Relaxed structures: P-6m2 TaN(10-10) on P-3m1 Nd2O2Se(0001)

5 cells of TaN(10-10) on 3 of Nd2O2Se(0001), with [1-213] along [11-20]; the film is strained by +1.1% and −3.1% in the plane and +0.7% along its normal. The learned potential PET-MAD placed the film on the substrate, for up to three pairs of terminations. DFT then relaxed up to 6 Å on each side of the interface, with the rest of the substrate held and the rest of the film rigid, and the same atoms of each slab alone.

The interface (25 N, 18 Nd, 18 O, 9 Se and 25 Ta atoms), relaxed in r2SCAN+rVV10:
95
Lattice="3.9906 0 0 -1.9953 10.3678 0 0 0 46.08" pbc="T T F"
O -0.001 2.302 6.57
O 1.994 5.758 6.57
O -0.001 9.214 6.57
Nd 1.993 1.152 7.147
Nd -0.002 4.608 7.147
Nd 1.993 8.064 7.147
Se -0.001 0.004 9.251
Se 1.994 3.459 9.251
Se -0.001 6.915 9.251
Nd 0 2.304 11.357
Nd 1.995 5.76 11.357
Nd 0 9.216 11.357
O 1.995 1.152 11.962
O 0 4.608 11.962
O 1.995 8.064 11.962
O 0 2.304 13.726
O 1.995 5.76 13.726
O 0 9.216 13.726
Nd 1.995 1.152 14.331
Nd 0 4.608 14.331
Nd 1.995 8.064 14.331
Se 0 0 16.355
Se 1.995 3.456 16.355
Se 0 6.912 16.355
Nd 0 2.304 18.38
Nd 1.995 5.76 18.38
Nd 0 9.216 18.38
O 1.995 1.152 18.985
O 0 4.608 18.985
O 1.995 8.064 18.985
O 0 2.304 20.749
O 1.995 5.76 20.749
O 0 9.216 20.749
Nd 1.995 8.072 21.346
Nd 1.995 1.153 21.367
Nd 0 4.602 21.354
Se 1.995 10.351 23.349
Se 1.997 3.501 23.422
Se -0.002 6.889 23.367
Nd 1.996 5.881 25.336
Nd 0.006 2.21 25.448
Nd -0.004 9.231 25.443
O 1.987 8.04 25.729
O 2.004 1.155 25.762
O 0.004 4.649 26.169
Ta -0.01 4.638 28.107
N -0.01 2.479 28.179
N 1.988 4.663 28.346
N -0.025 6.762 28.277
N 1.97 0.43 28.448
N 1.978 8.791 28.468
Ta -0.016 0.457 29.072
Ta 2.005 2.558 29.058
Ta 1.953 6.708 29.109
Ta -0.025 8.783 29.111
N 0.98 1.558 30.766
N 2.909 3.533 30.815
N 1.055 5.729 30.844
N -1.012 7.711 30.798
N 0.983 9.819 30.82
Ta 2.963 1.538 31.639
Ta 0.965 3.609 31.621
Ta -0.988 5.651 31.643
Ta 0.997 7.732 31.659
Ta -1.014 9.821 31.657
N 1.981 0.488 33.344
N -0.015 2.561 33.344
N 1.981 4.635 33.344
N -0.014 6.709 33.344
N 1.981 8.782 33.344
Ta -0.016 0.488 34.201
Ta 1.979 2.562 34.201
Ta -0.016 4.636 34.201
Ta 1.979 6.709 34.201
Ta -0.016 8.783 34.201
N 0.978 1.527 35.888
N 2.973 3.601 35.888
N 0.978 5.674 35.888
N -1.017 7.748 35.888
N 0.978 9.821 35.888
Ta 2.974 1.529 36.747
Ta 0.979 3.603 36.747
Ta -1.016 5.676 36.747
Ta 0.979 7.75 36.747
Ta -1.016 9.823 36.747
N 1.975 0.493 38.428
N -0.021 2.567 38.428
N 1.975 4.641 38.428
N -0.021 6.714 38.428
N 1.975 8.788 38.428
Ta -0.019 0.497 39.293
Ta 1.976 2.57 39.293
Ta -0.019 4.644 39.293
Ta 1.976 6.717 39.293
Ta -0.019 8.791 39.293

The strained slab of P-6m2 TaN(10-10) alone (25 N and 25 Ta atoms), relaxed in r2SCAN+rVV10:
50
Lattice="3.9906 0 0 -1.9953 10.3678 0 0 0 24" pbc="T T F"
N 1.974 0.479 6.568
N -0.021 2.552 6.568
N 1.974 4.626 6.568
N -0.022 6.699 6.568
N 1.974 8.773 6.568
Ta -0.021 0.479 7.18
Ta 1.974 2.553 7.18
Ta -0.021 4.626 7.18
Ta 1.974 6.7 7.18
Ta -0.021 8.773 7.18
N 0.976 1.515 8.938
N 2.971 3.589 8.938
N 0.976 5.662 8.938
N -1.02 7.736 8.938
N 0.976 9.809 8.938
Ta 2.971 1.515 9.787
Ta 0.976 3.589 9.787
Ta -1.02 5.662 9.787
Ta 0.976 7.736 9.787
Ta -1.02 9.809 9.787
N 1.973 0.479 11.49
N -0.022 2.552 11.49
N 1.973 4.626 11.49
N -0.022 6.699 11.49
N 1.973 8.773 11.49
Ta -0.023 0.479 12.348
Ta 1.972 2.553 12.348
Ta -0.024 4.626 12.348
Ta 1.972 6.7 12.348
Ta -0.024 8.774 12.348
N 0.971 1.518 14.034
N 2.966 3.591 14.034
N 0.971 5.665 14.034
N -1.025 7.739 14.034
N 0.971 9.812 14.034
Ta 2.967 1.52 14.894
Ta 0.971 3.593 14.894
Ta -1.024 5.667 14.894
Ta 0.971 7.741 14.894
Ta -1.024 9.814 14.894
N 1.967 0.484 16.575
N -0.028 2.558 16.575
N 1.967 4.631 16.575
N -0.028 6.705 16.575
N 1.967 8.778 16.575
Ta -0.026 0.488 17.439
Ta 1.969 2.561 17.439
Ta -0.026 4.635 17.439
Ta 1.969 6.708 17.439
Ta -0.026 8.782 17.439
